Relaxed structures from a DFT study of gaseous GaMe(dmae); name: (2-dimethylaminoethoxo)(methyl)gallium

They can include metastable forms and fragments. An ion may have rearranged or come apart. Learned potentials proposed many of the starting structures.

The neutral form of GaMe(dmae) (5 C, 1 Ga, 13 H, 1 N and 1 O atoms, doublet), relaxed in ωB97X-D3(BJ):
21
pbc="F F F"
Ga -1.713 -0.2 0.168
C -2.254 0.599 -1.585
H -1.654 1.502 -1.788
H -2.136 -0.112 -2.418
H -3.313 0.898 -1.541
O -1.325 1.095 1.452
C 0.011 1.128 1.846
C 0.921 0.778 0.666
N 0.452 -0.475 0.032
C 0.842 -1.655 0.818
C 0.926 -0.603 -1.35
H 0.212 0.442 2.696
H 0.286 2.141 2.198
H 0.835 1.574 -0.089
H 1.984 0.689 0.962
H 1.942 -1.755 0.856
H 0.451 -1.57 1.84
H 0.41 -2.557 0.362
H 0.495 -1.509 -1.802
H 0.599 0.266 -1.935
H 2.028 -0.674 -1.389

The cation of GaMe(dmae) (5 C, 1 Ga, 13 H, 1 N and 1 O atoms, charge +1, singlet), relaxed in ωB97X-D3(BJ):
21
pbc="F F F"
Ga -1.326 0.524 -0.151
C -2.593 0.149 -1.54
H -2.265 0.623 -2.478
H -2.666 -0.936 -1.701
H -3.58 0.545 -1.265
O -1.096 1.399 1.362
C 0.18 1.173 1.949
C 1.188 0.766 0.871
N 0.553 -0.22 -0.059
C 0.472 -1.57 0.559
C 1.263 -0.29 -1.359
H 0.097 0.403 2.735
H 0.526 2.099 2.432
H 1.456 1.647 0.267
H 2.111 0.343 1.298
H 1.484 -1.961 0.744
H -0.068 -1.517 1.515
H -0.057 -2.254 -0.12
H 0.745 -0.997 -2.021
H 1.278 0.704 -1.828
H 2.299 -0.631 -1.208

The anion of GaMe(dmae) (5 C, 1 Ga, 13 H, 1 N and 1 O atoms, charge -1, singlet), relaxed in ωB97X-D3(BJ):
21
pbc="F F F"
Ga -1.159 -1.728 0.759
C 0.777 -2.523 0.447
H 1.257 -2.316 -0.529
H 1.473 -2.223 1.255
H 0.653 -3.622 0.529
O -1.59 -1.272 -1.114
C -0.76 -0.373 -1.743
C -0.696 0.95 -0.967
N -0.173 0.741 0.383
C 1.276 0.734 0.426
C -0.732 1.652 1.362
H -1.121 -0.131 -2.772
H 0.282 -0.755 -1.875
H -1.728 1.321 -0.876
H -0.1 1.722 -1.509
H 1.704 1.743 0.22
H 1.671 0.025 -0.313
H 1.619 0.401 1.418
H -1.826 1.544 1.383
H -0.356 1.393 2.364
H -0.472 2.716 1.152
